Relaxed structures from a DFT study of Al at the coincidence interface of Ru(0001) with Ti-terminated TiN(111)

They can include metastable forms and reference structures, such as a clean host or a free molecule. Learned potentials proposed many of the starting structures, and made any amorphous part.

A periodic cell (AlN39Ru95Ti52), relaxed in r2SCAN with the first 42 atoms held:
187
Lattice="10.8172 0 0 -5.4086 9.368 0 5.4086 -3.1227 22.3658" pbc="T T T"
N 11.245 -1.65 18.346
N 12.058 1.209 18.323
N 4.123 1.935 18.346
N 9.988 3.342 18.346
N 8.332 -2.351 18.398
N 14.12 -0.964 18.357
N 6.186 -0.238 18.398
N 9.146 0.509 18.357
N 7.038 2.648 18.37
N 2.091 4.081 18.357
N 4.997 4.837 18.37
N 7.913 5.509 18.37
N 0.021 6.216 18.398
Ti 4.906 -1.505 19.528
Ti 7.875 -0.608 19.528
Ti 10.822 0.037 19.503
Ti 2.873 0.724 19.503
Ti 5.772 1.468 19.542
Ti 11.661 2.865 19.503
Ti 6.649 4.332 19.535
Ti 9.567 5.004 19.542
Ti 1.758 5.74 19.528
Ti 4.608 6.523 19.542
Ti 12.869 -2.195 19.551
Ti 8.705 2.208 19.551
Ti 3.782 3.613 19.551
Ru 5.323 3.512 21.736
Ru 8.022 3.593 21.736
Ru 6.603 5.89 21.736
Ru 10.685 -1.152 21.754
Ru 13.416 -1.059 21.762
Ru 3.972 1.2 21.754
Ru 6.758 1.179 21.762
Ru 9.415 1.167 21.762
Ru 12.058 1.209 21.77
Ru 2.526 3.518 21.762
Ru 10.7 3.578 21.754
Ru 3.865 5.813 21.762
Ru 9.325 6.002 21.762
Ru 8.022 -1.197 21.864
Ru 5.342 -1.083 21.864
Ru 1.175 5.907 21.864
Ru 5.277 0.407 1.53
Ru 7.975 0.438 1.529
Ru 3.95 2.762 1.549
Ru 6.637 2.767 1.52
Ru -0.083 5.108 1.53
Ru 2.612 5.131 1.529
Ru 5.297 5.125 1.52
Ru 8.008 5.106 1.521
Ru -1.461 7.429 1.529
Ru 1.239 7.455 1.518
Ru 3.933 7.484 1.531
Ru 2.589 0.4 1.585
Ru 10.681 0.445 1.586
Ru 1.265 2.784 1.586
Ru 9.357 2.783 1.55
Ru 6.635 7.454 1.55
Ru 6.641 -0.356 3.643
Ru 5.298 1.982 3.642
Ru 7.993 1.997 3.641
Ru -1.461 4.341 3.643
Ru 3.95 4.333 3.641
Ru 6.646 4.332 3.64
Ru -2.822 6.668 3.642
Ru -0.108 6.673 3.644
Ru 2.588 6.681 3.642
Ru 5.284 6.675 3.643
Ru 1.229 -0.359 3.674
Ru 3.949 -0.372 3.661
Ru 9.329 -0.347 3.66
Ru -0.117 2.002 3.674
Ru 2.601 1.986 3.674
Ru 1.252 4.349 3.661
Ru 2.595 0.417 5.801
Ru 5.295 0.428 5.807
Ru 7.997 0.446 5.805
Ru 10.685 0.43 5.8
Ru 1.243 2.787 5.799
Ru 3.963 2.769 5.81
Ru 6.648 2.778 5.819
Ru 9.34 2.794 5.81
Ru -0.115 5.118 5.808
Ru 2.601 5.105 5.803
Ru 5.294 5.109 5.82
Ru 7.99 5.116 5.818
Ru 6.63 7.438 5.809
Ru -1.483 7.451 5.804
Ru 1.236 7.457 5.826
Ru 3.936 7.457 5.807
Ru 3.94 -0.367 7.93
Ru 12.028 -0.363 7.879
Ru 6.658 -0.343 7.913
Ru 9.332 -0.345 7.93
Ru 2.607 1.978 7.878
Ru 5.317 1.978 7.928
Ru 8.013 2.017 7.927
Ru 10.7 2.016 7.877
Ru 1.248 4.344 7.927
Ru 3.951 4.306 7.926
Ru 9.347 4.365 7.927
Ru -0.133 6.688 7.913
Ru 2.584 6.657 7.913
Ru 5.265 6.66 7.928
Ru 7.963 6.679 7.929
Ru 6.644 4.334 7.962
Ru 2.539 0.391 9.962
Ru 10.68 0.491 9.964
Ru 1.288 2.758 9.958
Al 1.234 7.457 10.018
Ru 5.279 0.366 10.087
Ru 8.048 0.497 10.097
Ru 3.972 2.655 10.069
Ru 6.682 2.767 10.092
Ru 9.431 2.863 10.07
Ru 2.613 5.03 10.1
Ru -0.059 5.14 10.085
Ru 5.263 5.083 10.091
Ru 7.98 5.153 10.091
Ru -1.559 7.478 10.1
Ru 3.886 7.495 10.085
Ru 6.523 7.484 10.07
Ti 5.002 -1.435 12.331
Ti 7.895 -0.729 12.331
Ti 10.829 -0.098 12.304
Ti 2.992 0.79 12.303
Ti 5.844 1.484 12.288
Ti 8.696 2.147 12.299
Ti 0.732 2.928 12.304
Ti 3.742 3.654 12.3
Ti 6.653 4.331 12.297
Ti 9.521 5.053 12.29
Ti 1.651 5.786 12.33
Ti 4.592 6.454 12.29
Ti 7.52 7.192 12.3
N 12.52 -0.468 13.435
N 10.381 1.648 13.434
N 2.466 2.442 13.433
N 9.563 -1.212 13.481
N 4.589 0.255 13.482
N 7.469 0.947 13.493
N 5.392 3.151 13.469
N 8.302 3.828 13.469
N 0.395 4.58 13.481
N 3.313 5.315 13.493
N 6.26 6.011 13.468
N -1.645 6.729 13.493
N 1.243 7.454 13.504
Ti 12.061 1.209 14.633
Ti 11.24 -1.674 14.676
Ti 3.324 -0.953 14.672
Ti 6.226 -0.242 14.677
Ti 9.149 0.486 14.672
Ti 4.148 1.939 14.675
Ti 7.051 2.643 14.683
Ti 9.973 3.358 14.675
Ti 2.073 4.092 14.671
Ti 4.988 4.828 14.684
Ti 7.912 5.522 14.683
Ti 0.008 6.248 14.676
Ti 2.904 6.986 14.678
N 12.901 -2.159 15.914
N 4.988 -1.438 15.936
N 7.894 -0.712 15.936
N 10.816 0.006 15.899
N 2.905 0.732 15.899
N 5.807 1.45 15.922
N 8.722 2.162 15.913
N 11.64 2.886 15.898
N 3.736 3.62 15.913
N 6.65 4.331 15.92
N 9.567 5.042 15.922
N 1.661 5.776 15.936
N 4.577 6.501 15.923
Ti 6.65 -1.914 17.198
Ti 9.563 -1.19 17.168
Ti 12.485 -0.47 17.151
Ti 4.565 0.247 17.168
Ti 7.471 0.97 17.163
Ti 10.392 1.678 17.151
Ti 2.482 2.418 17.151
Ti 5.385 3.139 17.158
Ti 8.315 3.831 17.157
Ti 0.412 4.568 17.169
Ti 3.329 5.301 17.163
Ti 6.25 6.023 17.157
Ti 9.151 6.722 17.163

A periodic cell (AlN39Ru95Ti52), relaxed in r2SCAN with the first 42 atoms held:
187
Lattice="10.8172 0 0 -5.4086 9.368 0 5.4086 -3.1227 22.3658" pbc="T T T"
N 11.245 -1.65 18.346
N 12.058 1.209 18.323
N 4.123 1.935 18.346
N 9.988 3.342 18.346
N 8.332 -2.351 18.398
N 14.12 -0.964 18.357
N 6.186 -0.238 18.398
N 9.146 0.509 18.357
N 7.038 2.648 18.37
N 2.091 4.081 18.357
N 4.997 4.837 18.37
N 7.913 5.509 18.37
N 0.021 6.216 18.398
Ti 4.906 -1.505 19.528
Ti 7.875 -0.608 19.528
Ti 10.822 0.037 19.503
Ti 2.873 0.724 19.503
Ti 5.772 1.468 19.542
Ti 11.661 2.865 19.503
Ti 6.649 4.332 19.535
Ti 9.567 5.004 19.542
Ti 1.758 5.74 19.528
Ti 4.608 6.523 19.542
Ti 12.869 -2.195 19.551
Ti 8.705 2.208 19.551
Ti 3.782 3.613 19.551
Ru 5.323 3.512 21.736
Ru 8.022 3.593 21.736
Ru 6.603 5.89 21.736
Ru 10.685 -1.152 21.754
Ru 13.416 -1.059 21.762
Ru 3.972 1.2 21.754
Ru 6.758 1.179 21.762
Ru 9.415 1.167 21.762
Ru 12.058 1.209 21.77
Ru 2.526 3.518 21.762
Ru 10.7 3.578 21.754
Ru 3.865 5.813 21.762
Ru 9.325 6.002 21.762
Ru 8.022 -1.197 21.864
Ru 5.342 -1.083 21.864
Ru 1.175 5.907 21.864
Ru 5.279 0.405 1.528
Ru 7.976 0.435 1.529
Ru 3.953 2.761 1.546
Ru 6.64 2.766 1.532
Ru 9.36 2.781 1.548
Ru -0.082 5.106 1.533
Ru 2.614 5.13 1.531
Ru 5.299 5.124 1.518
Ru 8.013 5.105 1.519
Ru -1.457 7.427 1.531
Ru 1.242 7.455 1.505
Ru 3.936 7.481 1.533
Ru 6.639 7.452 1.549
Ru 2.59 0.399 1.582
Ru 10.684 0.445 1.584
Ru 1.267 2.782 1.584
Ru 9.334 -0.354 3.65
Ru 5.305 1.977 3.642
Ru 7.997 1.991 3.641
Ru 3.953 4.334 3.649
Ru 6.65 4.332 3.638
Ru -2.813 6.666 3.641
Ru -0.101 6.67 3.649
Ru 2.592 6.679 3.647
Ru 5.286 6.674 3.643
Ru 1.233 -0.363 3.67
Ru 3.954 -0.377 3.65
Ru 6.644 -0.361 3.652
Ru -0.111 2.001 3.669
Ru 2.606 1.985 3.667
Ru -1.455 4.341 3.652
Ru 1.256 4.348 3.656
Ru 2.599 0.414 5.79
Ru 5.303 0.415 5.807
Ru 7.997 0.43 5.806
Ru 10.695 0.432 5.79
Ru 1.255 2.777 5.793
Ru 3.965 2.769 5.8
Ru 6.656 2.774 5.823
Ru 9.357 2.792 5.795
Ru -0.113 5.115 5.828
Ru 2.611 5.108 5.824
Ru 5.296 5.109 5.805
Ru 8.003 5.115 5.804
Ru -1.467 7.441 5.819
Ru 3.94 7.449 5.821
Ru 6.638 7.435 5.81
Ru 1.245 7.457 5.828
Ru 3.945 -0.368 7.911
Ru 12.035 -0.366 7.878
Ru 9.343 -0.346 7.911
Ru 2.621 1.97 7.875
Ru 5.319 1.967 7.895
Ru 8.03 2.006 7.892
Ru 10.714 2.014 7.874
Ru 1.258 4.328 7.916
Ru 3.968 4.299 7.944
Ru 6.658 4.337 7.917
Ru 9.345 4.349 7.948
Ru -0.115 6.677 7.941
Ru 2.598 6.658 7.944
Ru 5.281 6.653 7.925
Ru 7.978 6.67 7.928
Ru 6.658 -0.339 7.958
Ru 2.559 0.375 9.964
Ru 10.683 0.49 9.956
Ru 1.316 2.747 9.964
Al 6.734 2.755 10.027
Ru 5.27 0.328 10.101
Ru 8.033 0.43 10.1
Ru 3.981 2.666 10.075
Ru 9.502 2.847 10.091
Ru -0.047 5.147 10.07
Ru 2.61 5.07 10.081
Ru 5.276 5.09 10.106
Ru 8.004 5.159 10.108
Ru -1.493 7.45 10.075
Ru 1.251 7.46 10.061
Ru 3.89 7.489 10.073
Ru 6.553 7.474 10.063
Ti 5.014 -1.438 12.335
Ti 7.879 -0.741 12.332
Ti 10.822 -0.091 12.298
Ti 2.977 0.797 12.305
Ti 5.815 1.458 12.314
Ti 8.682 2.149 12.282
Ti 0.731 2.924 12.313
Ti 3.734 3.656 12.295
Ti 6.635 4.363 12.31
Ti 9.517 5.054 12.291
Ti 1.638 5.795 12.334
Ti 4.586 6.463 12.292
Ti 7.528 7.208 12.296
N 12.513 -0.464 13.436
N 10.367 1.652 13.433
N 2.458 2.447 13.438
N 9.557 -1.211 13.478
N 4.585 0.255 13.488
N 7.459 0.945 13.493
N 5.384 3.156 13.467
N 8.298 3.831 13.47
N 0.389 4.58 13.48
N 3.308 5.321 13.492
N 6.259 6.016 13.469
N -1.645 6.729 13.492
N 1.238 7.452 13.515
Ti 12.059 1.207 14.636
Ti 11.236 -1.67 14.672
Ti 3.326 -0.951 14.668
Ti 6.221 -0.239 14.688
Ti 9.14 0.484 14.663
Ti 4.143 1.944 14.669
Ti 7.045 2.643 14.675
Ti 9.968 3.361 14.67
Ti 2.068 4.096 14.669
Ti 4.982 4.828 14.675
Ti 7.913 5.53 14.679
Ti -0.001 6.243 14.687
Ti 2.907 6.986 14.687
N 12.899 -2.157 15.913
N 4.984 -1.438 15.939
N 7.892 -0.711 15.938
N 10.81 0.008 15.898
N 2.903 0.734 15.899
N 5.805 1.454 15.923
N 8.717 2.163 15.91
N 11.636 2.888 15.899
N 3.733 3.623 15.914
N 6.647 4.332 15.917
N 9.563 5.04 15.925
N 1.659 5.775 15.939
N 4.578 6.501 15.924
Ti 6.649 -1.914 17.201
Ti 9.563 -1.188 17.17
Ti 12.484 -0.47 17.151
Ti 4.563 0.248 17.169
Ti 7.471 0.971 17.163
Ti 10.39 1.679 17.15
Ti 2.479 2.419 17.154
Ti 5.384 3.139 17.159
Ti 8.314 3.832 17.157
Ti 0.411 4.568 17.171
Ti 3.327 5.303 17.165
Ti 6.248 6.023 17.157
Ti 9.151 6.723 17.166

A periodic cell (AlN39Ru95Ti52), relaxed in r2SCAN with the first 42 atoms held:
187
Lattice="10.8172 0 0 -5.4086 9.368 0 5.4086 -3.1227 22.3658" pbc="T T T"
N 11.245 -1.65 18.346
N 12.058 1.209 18.323
N 4.123 1.935 18.346
N 9.988 3.342 18.346
N 8.332 -2.351 18.398
N 14.12 -0.964 18.357
N 6.186 -0.238 18.398
N 9.146 0.509 18.357
N 7.038 2.648 18.37
N 2.091 4.081 18.357
N 4.997 4.837 18.37
N 7.913 5.509 18.37
N 0.021 6.216 18.398
Ti 4.906 -1.505 19.528
Ti 7.875 -0.608 19.528
Ti 10.822 0.037 19.503
Ti 2.873 0.724 19.503
Ti 5.772 1.468 19.542
Ti 11.661 2.865 19.503
Ti 6.649 4.332 19.535
Ti 9.567 5.004 19.542
Ti 1.758 5.74 19.528
Ti 4.608 6.523 19.542
Ti 12.869 -2.195 19.551
Ti 8.705 2.208 19.551
Ti 3.782 3.613 19.551
Ru 5.323 3.512 21.736
Ru 8.022 3.593 21.736
Ru 6.603 5.89 21.736
Ru 10.685 -1.152 21.754
Ru 13.416 -1.059 21.762
Ru 3.972 1.2 21.754
Ru 6.758 1.179 21.762
Ru 9.415 1.167 21.762
Ru 12.058 1.209 21.77
Ru 2.526 3.518 21.762
Ru 10.7 3.578 21.754
Ru 3.865 5.813 21.762
Ru 9.325 6.002 21.762
Ru 8.022 -1.197 21.864
Ru 5.342 -1.083 21.864
Ru 1.175 5.907 21.864
Ru 5.276 0.406 1.534
Ru 7.971 0.435 1.528
Ru 6.635 2.765 1.521
Ru 9.355 2.782 1.548
Ru -0.086 5.107 1.53
Ru 2.61 5.131 1.528
Ru 5.295 5.124 1.519
Ru 8.008 5.105 1.52
Ru -1.461 7.428 1.531
Ru 1.236 7.455 1.501
Ru 3.933 7.481 1.545
Ru 6.634 7.453 1.548
Ru 2.586 0.4 1.585
Ru 10.681 0.445 1.583
Ru 1.263 2.781 1.584
Ru 3.949 2.762 1.551
Ru 9.325 -0.347 3.65
Ru 5.296 1.978 3.65
Ru 7.986 1.994 3.639
Ru -1.464 4.342 3.643
Ru 3.946 4.333 3.65
Ru 6.645 4.328 3.639
Ru -2.821 6.668 3.642
Ru -0.113 6.672 3.645
Ru 2.583 6.681 3.64
Ru 5.282 6.672 3.644
Ru 1.225 -0.36 3.673
Ru 3.947 -0.371 3.656
Ru 6.636 -0.358 3.654
Ru -0.12 2.004 3.669
Ru 2.6 1.985 3.675
Ru 1.248 4.345 3.651
Ru 2.581 0.41 5.799
Ru 5.298 0.422 5.832
Ru 7.978 0.444 5.803
Ru 10.691 0.434 5.782
Ru 1.238 2.781 5.793
Ru 3.957 2.773 5.82
Ru 6.645 2.779 5.818
Ru 9.334 2.792 5.811
Ru -0.122 5.122 5.816
Ru 2.597 5.107 5.803
Ru 5.289 5.096 5.802
Ru 7.983 5.118 5.818
Ru -1.482 7.447 5.821
Ru 6.631 7.445 5.8
Ru 1.224 7.462 5.804
Ru 3.927 7.455 5.821
Ru 3.926 -0.361 7.92
Ru 12.008 -0.367 7.893
Ru 9.329 -0.331 7.889
Ru 2.6 1.968 7.877
Ru 5.311 1.982 7.936
Ru 8.006 2.008 7.925
Ru 10.693 2.018 7.87
Ru 1.245 4.339 7.907
Ru 3.943 4.315 7.948
Ru 9.334 4.363 7.931
Ru 5.263 6.641 7.892
Ru -0.132 6.681 7.936
Ru 2.571 6.654 7.898
Ru 7.953 6.684 7.929
Ru 6.658 -0.353 7.965
Ru 6.635 4.333 7.958
Ru 1.287 2.757 9.943
Ru 2.518 0.376 9.977
Ru 10.68 0.534 9.987
Al 3.851 7.493 9.98
Ru 5.285 0.348 10.081
Ru 7.99 0.483 10.107
Ru 3.95 2.663 10.068
Ru 6.689 2.781 10.098
Ru 9.408 2.849 10.066
Ru 2.579 5.04 10.119
Ru 5.264 5.049 10.119
Ru -0.049 5.146 10.06
Ru 7.953 5.159 10.091
Ru -1.505 7.463 10.073
Ru 1.179 7.451 10.084
Ru 6.51 7.481 10.078
Ti 5.017 -1.425 12.34
Ti 7.879 -0.726 12.323
Ti 10.85 -0.089 12.303
Ti 2.991 0.8 12.309
Ti 5.844 1.489 12.288
Ti 8.702 2.146 12.298
Ti 0.735 2.932 12.298
Ti 3.742 3.656 12.299
Ti 6.66 4.322 12.301
Ti 9.522 5.052 12.282
Ti 1.642 5.805 12.333
Ti 4.621 6.418 12.333
Ti 7.531 7.199 12.29
N 12.527 -0.466 13.438
N 10.387 1.651 13.437
N 2.465 2.448 13.437
N 9.566 -1.212 13.452
N 4.592 0.26 13.483
N 7.467 0.946 13.495
N 5.394 3.149 13.472
N 8.308 3.827 13.467
N 0.395 4.585 13.478
N 3.313 5.316 13.497
N 6.267 6.009 13.468
N -1.639 6.727 13.49
N 1.242 7.46 13.517
Ti 12.062 1.211 14.637
Ti 11.235 -1.673 14.668
Ti 3.329 -0.953 14.67
Ti 6.226 -0.233 14.688
Ti 9.153 0.472 14.655
Ti 4.152 1.937 14.677
Ti 7.054 2.642 14.684
Ti 9.975 3.362 14.674
Ti 2.078 4.1 14.667
Ti 4.99 4.823 14.687
Ti 7.912 5.524 14.677
Ti 0.001 6.245 14.683
Ti 2.912 6.989 14.685
N 12.903 -2.158 15.912
N 4.988 -1.437 15.938
N 7.898 -0.711 15.935
N 10.816 0.006 15.898
N 2.906 0.732 15.9
N 5.809 1.453 15.926
N 8.726 2.16 15.909
N 11.642 2.888 15.898
N 3.736 3.62 15.916
N 6.655 4.33 15.923
N 9.567 5.041 15.923
N 1.663 5.777 15.937
N 4.581 6.501 15.923
Ti 6.651 -1.915 17.199
Ti 9.565 -1.187 17.168
Ti 12.486 -0.469 17.152
Ti 4.564 0.247 17.17
Ti 7.473 0.97 17.161
Ti 10.391 1.678 17.151
Ti 2.482 2.418 17.154
Ti 5.386 3.138 17.159
Ti 8.317 3.833 17.158
Ti 0.414 4.567 17.168
Ti 3.33 5.302 17.164
Ti 6.251 6.024 17.156
Ti 9.153 6.721 17.166

A periodic cell (AlN39Ru95Ti52), relaxed in r2SCAN with the first 42 atoms held:
187
Lattice="10.8172 0 0 -5.4086 9.368 0 5.4086 -3.1227 22.3658" pbc="T T T"
N 11.245 -1.65 18.346
N 12.058 1.209 18.323
N 4.123 1.935 18.346
N 9.988 3.342 18.346
N 8.332 -2.351 18.398
N 14.12 -0.964 18.357
N 6.186 -0.238 18.398
N 9.146 0.509 18.357
N 7.038 2.648 18.37
N 2.091 4.081 18.357
N 4.997 4.837 18.37
N 7.913 5.509 18.37
N 0.021 6.216 18.398
Ti 4.906 -1.505 19.528
Ti 7.875 -0.608 19.528
Ti 10.822 0.037 19.503
Ti 2.873 0.724 19.503
Ti 5.772 1.468 19.542
Ti 11.661 2.865 19.503
Ti 6.649 4.332 19.535
Ti 9.567 5.004 19.542
Ti 1.758 5.74 19.528
Ti 4.608 6.523 19.542
Ti 12.869 -2.195 19.551
Ti 8.705 2.208 19.551
Ti 3.782 3.613 19.551
Ru 5.323 3.512 21.736
Ru 8.022 3.593 21.736
Ru 6.603 5.89 21.736
Ru 10.685 -1.152 21.754
Ru 13.416 -1.059 21.762
Ru 3.972 1.2 21.754
Ru 6.758 1.179 21.762
Ru 9.415 1.167 21.762
Ru 12.058 1.209 21.77
Ru 2.526 3.518 21.762
Ru 10.7 3.578 21.754
Ru 3.865 5.813 21.762
Ru 9.325 6.002 21.762
Ru 8.022 -1.197 21.864
Ru 5.342 -1.083 21.864
Ru 1.175 5.907 21.864
Ru 5.274 0.406 1.53
Ru 7.973 0.437 1.544
Ru 6.635 2.765 1.518
Ru 9.355 2.781 1.547
Ru -0.086 5.107 1.532
Ru 2.61 5.132 1.532
Ru 5.294 5.124 1.521
Ru 8.007 5.105 1.521
Ru -1.462 7.427 1.529
Ru 1.237 7.454 1.501
Ru 3.931 7.481 1.53
Ru 6.634 7.453 1.549
Ru 2.585 0.401 1.583
Ru 10.68 0.445 1.584
Ru 1.263 2.781 1.586
Ru 3.95 2.762 1.55
Ru 6.637 -0.36 3.642
Ru 9.326 -0.351 3.649
Ru 5.296 1.978 3.65
Ru 7.989 1.997 3.642
Ru -1.464 4.344 3.642
Ru 3.944 4.334 3.647
Ru 6.64 4.333 3.64
Ru -2.824 6.666 3.643
Ru -0.111 6.669 3.642
Ru 5.28 6.671 3.645
Ru 1.226 -0.361 3.67
Ru 3.943 -0.373 3.652
Ru -0.121 2.002 3.674
Ru 2.6 1.985 3.675
Ru 1.248 4.347 3.656
Ru 2.584 6.679 3.652
Ru 2.584 0.415 5.795
Ru 5.286 0.43 5.807
Ru 7.985 0.437 5.819
Ru 10.686 0.438 5.785
Ru 1.236 2.774 5.799
Ru 3.963 2.764 5.818
Ru 6.637 2.78 5.8
Ru 9.347 2.796 5.792
Ru -0.123 5.12 5.817
Ru 2.595 5.117 5.822
Ru 5.291 5.106 5.822
Ru 7.981 5.115 5.819
Ru -1.482 7.444 5.818
Ru 1.231 7.448 5.801
Ru 3.929 7.445 5.807
Ru 6.623 7.441 5.815
Ru 3.927 -0.365 7.911
Ru 6.639 -0.363 7.895
Ru 9.335 -0.352 7.884
Ru 12.012 -0.36 7.882
Ru 2.606 1.971 7.881
Ru 5.322 1.972 7.945
Ru 8.015 2.023 7.893
Ru 10.688 2.014 7.896
Ru 1.242 4.33 7.908
Ru 3.945 4.304 7.931
Ru 9.336 4.358 7.928
Ru -0.133 6.682 7.934
Ru 5.261 6.659 7.936
Ru 7.955 6.681 7.937
Ru 6.637 4.324 7.956
Ru 2.577 6.667 7.959
Ru 2.532 0.376 9.963
Al 7.987 0.524 9.977
Ru 10.673 0.502 10.01
Ru 1.293 2.757 9.963
Ru 5.262 0.344 10.086
Ru 3.97 2.654 10.072
Ru 6.665 2.787 10.114
Ru 9.454 2.899 10.086
Ru 2.586 5.078 10.07
Ru 5.266 5.078 10.097
Ru 7.965 5.149 10.092
Ru -0.048 5.152 10.056
Ru 1.209 7.432 10.066
Ru -1.5 7.458 10.079
Ru 3.851 7.479 10.111
Ru 6.506 7.496 10.076
Ti 5.019 -1.425 12.334
Ti 10.841 -0.102 12.32
Ti 2.988 0.796 12.303
Ti 5.83 1.502 12.282
Ti 8.703 2.156 12.297
Ti 0.73 2.918 12.306
Ti 3.738 3.657 12.294
Ti 6.655 4.338 12.307
Ti 9.525 5.059 12.284
Ti 1.646 5.795 12.328
Ti 4.604 6.45 12.289
Ti 7.53 7.197 12.291
Ti 7.901 -0.778 12.356
N 12.527 -0.47 13.443
N 10.382 1.645 13.443
N 2.465 2.443 13.437
N 9.566 -1.22 13.487
N 4.59 0.259 13.482
N 7.464 0.941 13.471
N 5.39 3.154 13.468
N 8.309 3.829 13.466
N 0.395 4.582 13.475
N 3.315 5.317 13.491
N 6.269 6.014 13.47
N -1.639 6.729 13.493
N 1.25 7.455 13.511
Ti 12.062 1.209 14.64
Ti 11.239 -1.679 14.677
Ti 3.331 -0.955 14.668
Ti 6.232 -0.23 14.678
Ti 9.144 0.487 14.667
Ti 4.149 1.939 14.674
Ti 7.057 2.631 14.667
Ti 9.975 3.364 14.672
Ti 2.072 4.092 14.666
Ti 4.991 4.827 14.683
Ti 7.92 5.525 14.68
Ti 0.007 6.245 14.681
Ti 2.911 6.978 14.693
N 12.904 -2.159 15.914
N 4.99 -1.436 15.936
N 7.896 -0.71 15.936
N 10.815 0.006 15.9
N 2.906 0.732 15.901
N 5.809 1.453 15.923
N 8.722 2.162 15.91
N 11.642 2.887 15.898
N 3.736 3.621 15.912
N 6.653 4.33 15.917
N 9.568 5.042 15.924
N 1.662 5.773 15.938
N 4.582 6.498 15.927
Ti 6.649 -1.913 17.199
Ti 9.564 -1.187 17.169
Ti 12.486 -0.47 17.152
Ti 4.563 0.247 17.169
Ti 7.47 0.971 17.163
Ti 10.392 1.678 17.151
Ti 2.482 2.419 17.154
Ti 5.386 3.139 17.159
Ti 8.314 3.831 17.155
Ti 0.414 4.568 17.168
Ti 3.33 5.301 17.163
Ti 6.25 6.023 17.16
Ti 9.152 6.721 17.164
